Relaxed structures: amorphous SiO2/HfO2 with an oxide layer of 75% W and 25% Mg

Each slab has the added oxide between SiO2 below and HfO2 above. Learned potentials melted, quenched and relaxed it. DFT then relaxed only its middle, for up to 12 steps.

A slab (Hf24Mg2O116Si24W6), relaxed in r2SCAN:
172
Lattice="10.5 0 0 0 10.5 0 0 0 30" pbc="T T F"
O 6.88 1.986 5.23
O 9.453 3.037 5.219
O 0.9 5.006 5.323
O 8.8 5.603 5.444
O 7.811 8.13 5.465
O 8.746 0.333 5.603
O 3.539 5.602 5.621
O 6.226 5.941 5.723
Si 8.409 1.913 5.806
Si 9.922 4.499 5.839
O 1.839 7.519 5.833
O 4.389 0.881 5.882
O 4.967 3.49 5.928
Si 2.026 5.938 6.087
Si 7.684 6.596 6.066
O 2.057 10.131 6.134
Si 5.539 1.998 6.152
Si 4.941 5.082 6.239
O 10.185 8.838 6.152
Si 8.664 9.329 6.213
Si 1.22 8.806 6.576
Si 3.386 0.126 6.923
O 8.416 2.32 7.377
O 10.035 4.465 7.468
O 3.985 9.291 7.609
O 5.978 1.661 7.698
O 1.813 5.718 7.687
O 7.998 6.759 7.681
O 8.048 9.364 7.733
O 4.933 5.23 7.843
O 3.024 1.074 8.167
O 1.264 8.725 8.198
O 1.68 3.224 8.265
Si 0.859 4.606 8.382
O 5.887 7.891 8.392
Si 7.259 2.281 8.492
Si 7.469 8.053 8.533
Si 4.512 8.521 8.91
Si 2.824 2.377 9.065
O 6.716 3.707 9.106
Si 5.244 4.432 9.207
O 4.135 3.266 9.315
O 10.243 0.198 9.405
O 3.539 7.352 9.471
Si 0.714 9.374 9.566
O 7.83 1.382 9.702
O 0.547 4.913 9.918
O 7.799 8.004 10.093
O 4.888 9.509 10.136
Si 9.148 0.841 10.448
O 10.341 8.258 10.356
O 2.489 1.801 10.536
O 5.059 5.463 10.456
O 1.919 9.762 10.546
Si 3.877 6.54 10.848
Si 8.93 8.512 11.098
O 9.76 2.012 11.362
Si 1.14 5.006 11.422
O 2.602 5.688 11.377
O 8.731 10.102 11.449
Si 2.413 0.49 11.487
Si 4.827 9.276 11.763
O 4.248 7.697 11.947
O 1.186 3.584 12.179
O 0.078 5.872 12.226
O 3.71 10.409 12.235
O 8.865 7.791 12.523
O 1.332 0.95 12.62
Si 0.336 2.256 12.568
O 6.154 9.481 12.557
O 6.463 6.253 13.251
Si 9.87 6.766 13.318
Mg 7.678 9.844 13.656
O 10.111 2.403 14.001
O 0.457 7.549 14.172
O 9.574 9.832 14.287
O 8.923 5.93 14.362
O 7.266 0.961 14.781
W 7.137 6.539 14.791
O 7.338 8.251 14.902
O 2.385 9.008 14.926
O 2.237 3.018 15.224
W 0.453 9.197 15.193
O 2.603 5.777 15.303
O 4.549 1.441 15.512
Hf 3.637 7.619 15.512
O 5.448 6.319 15.737
O 0.91 0.495 15.792
W 6.214 1.832 15.889
Hf 0.049 2.325 15.913
O 6.463 3.612 15.854
Mg 2.744 1.099 16.041
O 0.233 4.396 16.183
W 2.313 4.391 16.393
O 4.794 8.981 16.403
O 10.383 8.415 16.636
O 7.879 5.791 16.799
O 9.039 2.087 17.156
O 3.939 4.421 17.225
O 3.029 7.586 17.349
Hf 5.985 5.166 17.399
O 1.787 2.47 17.528
Hf 9.777 5.618 17.501
O 6.433 1.454 17.631
O 2.907 0.016 17.808
O 1.527 5.251 18.009
W 3.991 9.07 18.099
O 5.735 6.555 18.714
O 5.597 9.675 18.688
Hf 7.965 2.308 18.765
O 9.3 4.245 18.799
O 6.504 3.788 18.901
O 10.238 6.987 18.959
Hf 2.248 1.504 19.275
O 0.546 0.541 19.749
O 7.799 0.453 19.655
O 3.664 3.149 19.692
Hf 2.403 4.735 19.74
O 3.725 8.204 19.722
O 3.764 0.573 20.244
O 1.224 3.111 20.325
Hf 5.667 0.17 20.465
Hf 5.346 3.841 20.628
Hf 5.263 7.124 20.563
O 9.042 2.32 20.704
Hf 9.957 4.081 20.745
O 3.937 5.519 20.679
W 10.156 7.401 20.729
Hf 9.452 0.26 20.761
O 8.948 8.725 20.811
O 6.239 2.068 21.103
O 1.089 5.571 21.069
O 9.117 5.894 21.118
O 1.034 8.544 21.127
O 6.408 5.477 21.192
O 6.201 8.883 21.194
O 5.158 0.232 22.785
O 10.407 0.23 22.781
O 5.157 3.73 22.785
O 10.406 3.725 22.777
O 5.157 7.23 22.784
O 10.405 7.229 22.777
O 2.438 0.229 22.976
O 7.688 0.234 22.979
O 2.437 3.731 22.972
O 7.686 3.732 22.978
O 2.436 7.23 22.977
O 7.686 7.233 22.984
Hf 1.323 1.979 23.258
Hf 6.572 1.983 23.268
Hf 1.324 5.478 23.259
Hf 6.574 5.482 23.269
Hf 1.324 8.98 23.26
Hf 6.575 8.984 23.267
Hf 3.91 0.229 24.367
Hf 9.161 0.232 24.367
Hf 3.908 3.73 24.368
Hf 9.162 3.73 24.366
Hf 3.911 7.229 24.369
Hf 9.164 7.23 24.368
O 5.208 1.98 24.744
O 10.46 1.981 24.737
O 5.208 5.481 24.743
O 10.46 5.478 24.734
O 5.208 8.979 24.74
O 10.46 8.975 24.736
O 2.765 1.982 24.784
O 8.017 1.983 24.792
O 2.765 5.479 24.789
O 8.019 5.481 24.795
O 2.766 8.981 24.79
O 8.018 8.986 24.794

A slab (Hf24Mg2O116Si24W6), relaxed in r2SCAN:
172
Lattice="10.5 0 0 0 10.5 0 0 0 31" pbc="T T F"
O 8.882 0.385 5.425
O 0.942 1.291 5.518
O 0.524 9.231 5.647
O 6.196 0.616 5.737
O 3.593 0.827 5.652
O 0.556 6.672 5.879
Si 10.387 0.167 6.005
O 7.774 2.646 6.218
O 2.601 3.229 6.16
Si 7.65 1.052 6.271
Si 2.325 1.642 6.261
O 9.667 4.363 6.376
O 2.803 8.039 6.384
Si 1.197 8.036 6.5
Si 4.857 0.524 6.635
O 7.023 5.058 6.641
O 5.389 7.23 6.567
Si 0.125 5.529 6.946
Si 8.195 3.984 6.997
O 4.294 5.002 6.972
Si 5.708 5.776 7.228
Si 4.173 8.086 7.244
O 4.696 9.592 7.337
Si 2.924 4.26 7.375
O 10.269 0.291 7.615
O 1.544 5.079 7.606
O 7.701 0.554 7.822
O 2.305 1.253 7.864
O 4.858 1.587 7.893
O 9.619 6.216 8.039
O 0.794 8.129 8.097
O 8.791 8.791 8.519
Si 8.999 10.402 8.525
O 8.339 3.732 8.594
O 3.883 7.493 8.738
Si 3.509 1.893 8.771
O 3.242 3.494 8.78
O 5.988 5.991 8.816
Si 9.894 7.629 8.776
Si 4.92 6.808 9.794
O 9.354 0.321 10.012
O 3.58 1.255 10.238
Si 8.206 3.798 10.191
O 10.034 7.329 10.353
O 6.992 2.731 10.498
O 5.63 7.955 10.675
O 8.138 5.368 10.758
O 4.071 5.844 10.79
O 6.8 10.338 10.949
O 9.484 3.203 10.996
Mg 0.035 10.21 11.301
Si 8.94 6.66 11.379
Si 6.821 1.404 11.47
O 3.454 3.397 11.617
Si 6.622 8.844 11.599
Si 3.849 1.838 11.74
O 7.971 7.918 11.726
Si 3.379 4.95 11.939
O 5.389 1.654 12.161
O 1.826 5.348 12.226
O 0.109 1.307 12.445
Si 9.401 2.39 12.397
O 8.019 1.553 12.546
O 1.185 9.411 12.574
O 9.854 6.27 12.661
O 2.974 1.077 12.816
O 6.124 9.087 13.112
O 4.246 5.144 13.329
Si 0.772 5.909 13.33
O 3.635 8.716 13.465
O 9.557 3.421 13.62
Si 2.049 8.697 13.707
Hf 1.402 0.924 13.962
O 1.563 7.183 14.027
Si 4.998 9.109 14.272
O 1.703 2.833 14.511
O 0.59 5.088 14.71
O 4.937 0.08 15.027
O 1.735 9.671 14.987
W 4.532 4.532 15.056
O 4.726 2.782 15.248
O 10.304 1.461 15.265
W 0.037 3.249 15.287
O 5.224 8.028 15.411
O 5.959 5.352 15.632
O 3.165 5.05 16.019
Mg 1.682 6.361 16.055
O 8.791 3.523 16.219
O 7.91 8.808 16.25
O 10.411 6.987 16.417
W 5.193 1.09 16.614
O 2.485 0.809 16.737
O 6.831 1.669 16.721
O 2.53 8.012 16.82
O 0.838 3.569 16.953
Hf 6.07 7.226 17.004
W 9.048 7.83 17.172
O 0.081 9.486 17.192
W 1.828 9.585 17.22
O 7.899 6.42 17.276
O 4.303 2.271 17.789
O 5.196 10.283 17.784
W 8.084 3.228 17.894
Hf 2.193 2.494 17.961
O 4.839 6.107 17.952
O 6.429 3.649 18.445
O 8.911 4.551 18.738
O 8.789 1.881 18.801
O 6.112 8.129 18.866
O 9.058 8.238 18.921
O 2.214 9.736 18.969
O 1.203 1.705 19.412
O 3.001 3.617 19.41
O 2.776 6.79 19.665
Hf 4.986 2.996 19.82
Hf 4.733 6.744 19.795
O 5.948 1.284 19.933
Hf 5.872 9.829 20.056
O 10.126 10.384 20.419
O 5.024 4.917 20.612
O 10.288 6.516 20.681
Hf 9.585 1.804 20.829
O 10.495 3.675 20.776
Hf 8.898 5.06 20.751
O 4.377 8.623 20.78
O 3.448 1.509 20.946
Hf 9.435 8.53 20.855
Hf 1.734 10.473 20.899
Hf 1.931 3.105 21.12
O 7.61 9.693 21.075
O 7.936 3.215 21.181
Hf 1.692 6.736 21.221
O 7.719 6.659 21.157
O 1.012 8.647 21.427
O 2.442 4.947 21.75
O 0.873 1.5 21.895
O 5.378 3.104 22.206
O 5.452 10.244 22.266
O 5.309 6.701 22.4
O 8.807 1.345 22.733
Hf 4.403 4.895 22.756
O 8.843 4.972 22.814
O 8.867 8.415 22.822
O 2.935 10.176 22.826
Hf 4.391 1.402 22.897
O 2.881 7.04 22.885
Hf 4.463 8.483 22.93
O 3.006 3.024 22.956
Hf 7.338 3.186 23.167
Hf 7.338 6.69 23.167
Hf 7.338 10.187 23.17
O 6.448 1.437 23.792
O 0.423 3.177 23.823
O 6.45 4.937 23.785
O 0.422 6.683 23.826
O 6.447 8.437 23.794
O 0.422 10.181 23.835
Hf 9.86 1.435 24.54
Hf 9.862 4.936 24.527
Hf 9.86 8.435 24.535
O 3.5 1.433 24.713
O 3.502 4.937 24.712
O 3.504 8.435 24.723
Hf 2.174 3.182 24.76
Hf 2.175 6.684 24.762
Hf 2.175 10.181 24.765
O 8.646 3.185 24.886
O 8.644 6.679 24.882
O 8.643 10.181 24.893
O 1.135 1.435 25.609
O 1.135 4.93 25.6
O 1.134 8.43 25.607

A slab (Hf24Mg2O116Si24W6), relaxed in r2SCAN:
172
Lattice="10.5 0 0 0 10.5 0 0 0 30" pbc="T T F"
O 8.595 2.858 5.161
O 0.786 3.398 5.338
O 10.207 0.818 5.426
O 5.875 2.416 5.483
O 2.65 5.409 5.5
O 3.262 2.797 5.636
O 3.583 8.041 5.71
O 1.741 9.798 5.702
Si 10.053 2.413 5.764
O 4.184 0.282 5.922
Si 2.167 3.931 6.041
Si 7.246 3.088 6.063
O 9.866 8.601 6.12
Si 4.482 1.883 6.167
Si 0.245 10.005 6.236
O 7.181 4.684 6.345
O 5.073 6.066 6.274
Si 3.532 6.531 6.314
O 7.477 7.368 6.311
Si 3.209 9.513 6.297
Si 6.567 6.095 6.848
Si 8.673 8.107 7.144
O 10.048 2.59 7.374
O 7.49 2.323 7.472
O 2.063 4.099 7.675
O 4.572 2.184 7.756
O 2.935 6.519 7.834
O 0.291 10.341 7.826
O 3.147 9.309 7.899
O 8.343 9.506 7.938
Si 8.811 2.454 8.394
O 8.938 7.068 8.413
O 6.499 6.269 8.469
Si 2.335 5.307 8.746
Si 9.527 10.202 8.836
O 9.017 1.149 9.324
O 8.798 3.779 9.267
Si 4.205 2.006 9.374
Si 3.424 9.508 9.444
O 0.925 5.47 9.5
Si 7.667 6.783 9.467
O 3.509 0.59 9.667
O 3.526 5.309 9.858
O 4.886 8.984 9.929
O 10.066 9.326 10.098
O 5.567 2.246 10.222
O 3.125 2.926 10.195
O 2.201 8.77 10.19
O 7.292 8.15 10.263
O 7.793 5.663 10.623
Si 8.506 4.213 10.785
Si 6.238 9.247 10.776
O 6.907 0.222 10.851
Si 0.77 8.644 10.953
Si 3.275 4.276 11.081
Si 0.646 5.52 11.107
Si 6.57 1.763 11.409
O 0.426 7.109 11.365
O 7.703 2.969 11.466
O 9.89 4.589 11.534
O 1.923 4.8 11.82
O 4.445 4.21 12.176
O 0.972 9.471 12.332
O 5.8 9.021 12.36
O 3.287 8.268 12.85
O 6.118 1.549 12.946
O 5.369 6.514 12.856
O 3.107 0.436 13.038
Si 4.835 7.975 13.207
Si 2.293 9.495 13.247
Si 4.767 5.128 13.477
Mg 5.931 10.343 13.917
O 0.99 1.945 14.252
O 3.546 5.558 14.449
O 5.733 4.393 14.548
O 0.603 7.589 14.483
W 2.567 1.427 14.588
O 3.55 2.909 14.578
Mg 6.011 2.511 14.697
O 5.16 8.545 14.691
O 2.043 9.728 14.836
O 7.694 10.366 14.895
O 4.826 0.841 15.367
O 7.627 2.701 15.925
O 8.822 5.234 16.045
W 1.243 7.996 16.025
Hf 4.046 4.542 16.089
O 2.963 7.519 16.185
O 9.236 8.457 16.288
O 2.575 1.344 16.503
W 7.843 9.662 16.5
Hf 4.868 8.166 16.715
O 7.006 7.836 16.802
O 2.363 4.071 16.909
W 8.496 3.749 17.019
O 6.007 9.969 16.977
O 5.03 2.803 17.056
O 10.107 2.947 17.149
O 4.988 6.125 17.081
O 0.514 6.627 17.13
W 4.402 0.856 17.2
O 0.969 9.4 17.206
Hf 8.684 6.8 17.4
O 3.679 9.745 17.577
O 8.567 0.284 17.675
O 6.926 4.802 17.749
Hf 1.505 2.688 18.017
O 9.354 5.103 18.569
O 5.506 0.986 18.809
O 3.186 1.703 18.769
O 4.914 7.748 18.791
O 7.977 2.681 18.875
O 9.811 7.917 18.908
O 0.387 0.919 19
Hf 5.889 3.038 19.049
O 4.564 4.602 19.012
W 5.729 5.99 19.013
Hf 0.729 5.963 19.114
Hf 0.942 9.44 19.183
O 7.451 6.957 19.279
O 1.298 4.125 19.357
O 1.999 7.463 19.577
Hf 9.032 1.023 19.749
O 7.782 9.971 20.127
O 6.811 4.628 20.185
O 2.589 9.858 20.228
Hf 4.048 0.83 20.404
Hf 8.774 4.377 20.426
Hf 3.746 8.096 20.433
Hf 8.569 8.267 20.47
O 5.105 2.519 20.829
O 9.672 2.657 20.822
O 10.023 6.053 20.832
O 5.027 6.436 20.768
O 10.196 9.583 20.824
O 5.002 9.627 20.896
O 3.672 0.925 22.516
O 8.923 0.931 22.51
O 3.668 4.428 22.513
O 8.917 4.43 22.511
O 3.671 7.928 22.516
O 8.92 7.922 22.513
O 0.948 0.923 22.712
O 6.2 0.925 22.702
O 0.946 4.425 22.716
O 6.196 4.425 22.703
O 0.948 7.919 22.714
O 6.197 7.926 22.704
Hf 5.082 2.674 22.994
Hf 10.333 2.674 22.997
Hf 5.081 6.175 22.993
Hf 10.332 6.172 23.003
Hf 5.081 9.675 22.997
Hf 10.335 9.672 22.997
Hf 2.419 0.922 24.101
Hf 7.669 0.925 24.093
Hf 2.42 4.422 24.102
Hf 7.666 4.424 24.095
Hf 2.419 7.921 24.103
Hf 7.667 7.923 24.095
O 1.271 2.673 24.528
O 3.712 2.674 24.467
O 6.519 2.675 24.52
O 8.96 2.677 24.466
O 1.272 6.172 24.534
O 3.715 6.175 24.47
O 6.52 6.175 24.519
O 8.961 6.174 24.475
O 1.27 9.671 24.526
O 3.713 9.677 24.473
O 6.52 9.675 24.521
O 8.961 9.678 24.463

A slab (Hf24Mg2O116Si24W6), relaxed in r2SCAN:
172
Lattice="10.5 0 0 0 10.5 0 0 0 30" pbc="T T F"
O 2.804 2.815 5.219
O 8.186 3.61 5.201
O 4.209 0.537 5.43
O 5.684 2.677 5.367
O 0.268 4.088 5.54
O 9.304 6.249 5.457
O 7.726 0.898 5.585
O 0.856 7.983 5.642
Si 4.201 2.12 5.792
Si 7.235 2.443 5.875
Si 9.264 4.665 5.874
O 8.827 8.846 5.883
O 6.186 9.282 5.863
O 3.549 8.567 5.95
Si 1.425 3.113 6.111
Si 9.853 7.605 6.193
Si 4.667 9.713 6.251
Si 7.643 9.903 6.276
O 0.707 1.694 6.505
Si 2.077 8.446 6.626
O 1.689 9.894 7.23
O 4.124 2.274 7.398
O 8.797 4.752 7.428
O 7.365 2.613 7.497
O 1.978 3.761 7.496
Si 0.971 0.713 7.788
O 10.065 7.369 7.82
O 4.688 10.034 7.84
O 2.145 7.383 7.858
O 7.71 10.076 7.887
Si 2.926 2.761 8.365
Si 7.881 3.848 8.415
O 10.11 0.345 8.55
O 1.993 1.491 8.795
Si 0.854 7.152 8.823
O 6.571 4.557 9.017
Si 8.645 10.442 9.14
Si 4.68 10.108 9.424
O 8.908 3.486 9.606
O 3.5 3.611 9.576
O 0.955 5.728 9.604
O 4.72 1.116 10.016
O 7.915 1.082 10.033
O 0.793 8.195 10.078
O 5.935 9.345 10.132
O 3.374 9.403 10.1
O 6.089 6.791 10.176
O 8.779 9.195 10.164
Si 6.407 5.255 10.469
Si 3.763 3.906 11.131
Si 5.96 8.063 11.136
Si 8.915 3.919 11.177
Si 1.093 5.318 11.17
O 5.176 4.64 11.296
O 7.798 5.09 11.278
Si 7.749 1.341 11.636
O 10.402 4.357 11.578
O 2.518 4.771 11.634
Si 4.726 1.33 11.65
Si 0.801 8.146 11.7
Si 3.501 9.214 11.726
Si 8.54 9.104 11.774
O 3.775 2.567 12.005
O 4.558 8 11.967
O 6.236 1.635 12.067
O 8.607 2.619 12.056
O 7.268 8.163 12.072
O 1.044 6.606 12.182
O 2.032 8.97 12.311
O 4.119 0.041 12.385
O 8.298 0.055 12.425
O 9.928 8.576 12.386
O 8.414 4.665 13.933
Mg 1.884 6.152 14.215
O 3.584 5.361 14.582
O 10.133 2.447 14.778
O 0.559 4.949 14.86
O 8.917 7.402 14.858
O 1.14 7.854 14.885
O 5.718 9.789 15.055
W 9.438 4.332 15.247
O 9.925 10.191 15.214
O 5.517 3.373 15.414
O 5.961 6.381 15.502
W 10.118 8.378 15.613
W 4.818 4.948 15.817
W 9.414 1.339 16.048
O 7.739 0.732 16.413
O 8.498 3.016 16.412
O 8.948 5.49 16.594
O 7.729 8.678 16.729
W 6.185 9.79 16.69
Mg 6.609 2.578 16.939
Hf 7.339 6.642 16.933
O 3.835 4.779 17.309
O 5.407 0.893 17.357
O 10.331 8.016 17.362
O 5.178 8.45 17.402
O 10.452 1.324 17.456
O 6.308 4.876 17.482
O 6.987 7.021 18.902
O 6.522 2.734 18.985
Hf 5.102 4.533 19.091
O 3.986 2.814 19.247
O 1.432 5.731 19.152
O 6.508 9.925 19.171
O 1.14 9.993 19.213
O 9.184 10.019 19.306
O 1.175 3.095 19.354
O 9.309 3.194 19.357
O 4.265 6.425 19.392
Hf 10.379 8.358 19.418
O 3.962 9.902 19.367
Hf 5.227 1.107 19.481
O 9.535 6.249 19.454
Hf 5.258 8.241 19.533
Hf 10.483 1.214 19.599
W 0.116 4.651 19.889
O 6.639 4.784 20.567
Hf 7.736 2.981 20.674
Hf 2.709 6.387 20.732
Hf 7.835 6.486 20.705
O 1.415 8.012 20.687
Hf 2.525 9.876 20.735
Hf 2.658 2.844 20.79
Hf 7.77 9.953 20.768
O 1.408 1.176 21.016
O 6.631 1.211 20.993
O 6.612 8.176 21.085
O 9.166 8.212 21.137
O 3.903 1.175 21.212
O 9.15 1.254 21.175
O 3.806 4.605 21.151
O 3.863 8.15 21.222
O 9.136 4.689 21.265
O 1.177 4.669 21.361
O 2.729 2.922 22.876
O 7.979 2.93 22.88
O 2.734 6.428 22.875
O 7.982 6.427 22.881
O 2.732 9.934 22.88
O 7.983 9.927 22.88
O 0.007 2.928 23.076
O 5.257 2.925 23.073
O 0.01 6.426 23.07
O 5.26 6.428 23.077
O 0.009 9.927 23.078
O 5.262 9.928 23.071
Hf 4.143 1.176 23.364
Hf 9.395 1.177 23.364
Hf 4.147 4.676 23.359
Hf 9.393 4.677 23.364
Hf 4.148 8.178 23.361
Hf 9.396 8.176 23.364
Hf 1.481 2.926 24.463
Hf 6.728 2.926 24.464
Hf 1.482 6.425 24.459
Hf 6.732 6.426 24.467
Hf 1.481 9.927 24.465
Hf 6.731 9.927 24.463
O 2.774 1.178 24.839
O 8.023 1.179 24.835
O 2.776 4.676 24.829
O 8.025 4.678 24.839
O 2.776 8.178 24.831
O 8.026 8.177 24.837
O 0.333 1.177 24.891
O 5.582 1.176 24.89
O 0.335 4.679 24.889
O 5.583 4.676 24.888
O 0.335 8.174 24.89
O 5.584 8.18 24.892

A slab (Hf24Mg2O116Si24W6), relaxed in r2SCAN:
172
Lattice="10.5 0 0 0 10.5 0 0 0 30" pbc="T T F"
O 7.322 1.73 5.249
O 6.641 9.567 5.329
O 9.236 10.458 5.357
O 7.495 7.1 5.515
O 0.609 8.67 5.474
O 7.77 4.581 5.566
O 1.306 0.767 5.717
Si 7.697 0.242 5.801
O 10.034 6.24 5.78
O 4.83 7.526 5.916
O 2.22 6.694 5.974
Si 0.179 10.134 6.012
Si 6.352 8.117 6.061
O 3.028 2.708 6.188
Si 7.357 3.101 6.155
Si 8.454 5.959 6.157
O 4.219 4.967 6.277
Si 0.727 7.261 6.274
Si 3.73 6.478 6.541
O 5.844 3.1 6.772
Si 1.938 1.7 6.889
Si 4.263 3.494 6.944
O 8.655 2.882 7.084
O 7.672 0.173 7.435
O 6.643 8.289 7.643
O 0.143 10.117 7.642
O 0.671 2.4 7.69
O 8.443 6.073 7.79
O 0.541 7.594 7.875
O 2.887 0.908 7.976
O 3.634 6.554 8.138
Si 9.725 2.888 8.271
Si 7.491 9.409 8.444
O 3.903 3.24 8.536
Si 0.024 8.908 8.723
O 10.012 4.357 8.906
O 8.917 8.858 8.997
Si 3.428 1.831 9.18
Si 8.884 5.496 9.279
O 9.594 1.876 9.52
Si 4.219 6.577 9.614
O 5.406 5.493 9.738
O 4.633 1.011 9.829
O 6.667 9.849 9.77
O 1.013 9.171 9.934
O 7.146 1.878 10.002
O 4.525 8.153 10
O 2.267 2.156 10.238
O 7.719 4.721 10.172
O 9.518 6.582 10.328
Si 6.092 0.709 10.391
Si 8.584 1.777 10.743
Si 6.26 4.826 10.954
O 3.339 6.389 11.016
O 8.723 0.328 11.534
O 5.552 3.46 11.537
Si 3.887 7.891 11.502
Si 1.194 9.299 11.532
Si 2.069 1.81 11.799
O 1.288 0.371 11.908
Si 9.407 7.164 11.892
O 5.968 0.883 12.028
O 8.843 2.695 12.043
O 2.641 8.751 12.009
O 7.909 7.762 12.142
O 10.479 8.397 12.128
O 6.324 5.772 12.259
O 3.562 1.776 12.439
Si 5.109 2.219 12.512
O 5.117 8.019 12.526
O 1.274 2.941 12.599
Mg 10.168 4.035 12.559
O 9.738 5.917 12.872
Si 6.528 7.266 12.881
W 8.759 0.822 13.376
O 10.331 1.16 13.966
O 5.36 2.508 14.086
O 8.443 9.757 14.199
O 7.72 1.865 14.359
O 7.678 5.199 14.51
O 6.663 7.617 14.458
Mg 1.131 2.533 14.563
O 10.262 4.006 14.608
W 9.254 5.428 15.111
O 5.661 10.403 15.146
O 9.92 7.147 15.356
W 6.079 1.626 15.601
Hf 7.183 9.097 15.633
O 1.651 0.937 15.713
O 2.325 3.388 15.816
O 1.681 5.975 16.263
O 4.718 2.053 16.628
O 10.336 9.425 16.569
O 7.359 0.526 16.747
O 7.049 2.967 16.731
O 4.246 5.02 16.792
O 9.831 1.902 16.944
O 8.943 5.27 16.91
Hf 0.664 7.576 16.948
W 0.522 0.566 16.984
W 2.478 4.549 17.075
O 2.364 8.881 17.079
O 7.65 8.292 17.348
Hf 5.496 3.728 17.841
Hf 8.052 1.69 18.317
O 1.087 4.107 18.293
O 1.543 0.578 18.483
O 3.57 3.547 18.54
O 9.861 7.264 18.567
O 4.428 7.555 18.555
O 4.154 10.32 18.637
O 9.569 0.156 18.742
O 1.879 7.07 18.683
W 3.134 8.816 18.705
O 6.362 5.279 18.829
Hf 8.335 5.614 18.797
O 8.757 3.62 18.997
O 6.183 2.161 19.079
Hf 8.413 8.912 19.081
O 7.184 10.409 19.56
O 7.429 7.322 19.91
Hf 0.037 3.67 20.112
O 1.916 9.065 20.136
Hf 5.355 0.456 20.155
Hf 5.475 6.966 20.208
Hf 0.484 0.377 20.268
Hf 0.666 7.031 20.273
O 1.545 2.295 20.402
Hf 3.041 3.69 20.406
O 1.569 5.151 20.603
O 9.574 5.558 20.556
O 9.607 1.853 20.725
O 4.673 8.886 20.707
O 9.843 8.906 20.692
O 4.201 1.978 20.806
O 4.315 5.405 20.751
O 0.395 0.183 22.396
O 5.644 0.183 22.385
O 0.394 3.681 22.392
O 5.642 3.686 22.386
O 0.396 7.187 22.391
O 5.644 7.182 22.384
O 3.117 0.187 22.578
O 8.37 0.184 22.585
O 3.113 3.684 22.577
O 8.368 3.685 22.585
O 3.118 7.184 22.585
O 8.366 7.187 22.58
Hf 4.233 1.936 22.865
Hf 9.485 1.935 22.877
Hf 4.23 5.434 22.867
Hf 9.481 5.437 22.871
Hf 4.233 8.936 22.865
Hf 9.485 8.934 22.876
Hf 1.651 0.183 23.977
Hf 6.897 0.183 23.971
Hf 1.647 3.682 23.975
Hf 6.894 3.684 23.972
Hf 1.647 7.184 23.976
Hf 6.894 7.184 23.97
O 5.601 1.937 24.338
O 0.349 5.438 24.343
O 5.597 5.435 24.342
O 5.601 8.935 24.339
O 0.352 1.935 24.353
O 2.796 1.934 24.394
O 8.042 1.934 24.398
O 2.791 5.43 24.396
O 8.039 5.437 24.395
O 0.355 8.933 24.351
O 2.797 8.937 24.395
O 8.043 8.932 24.398
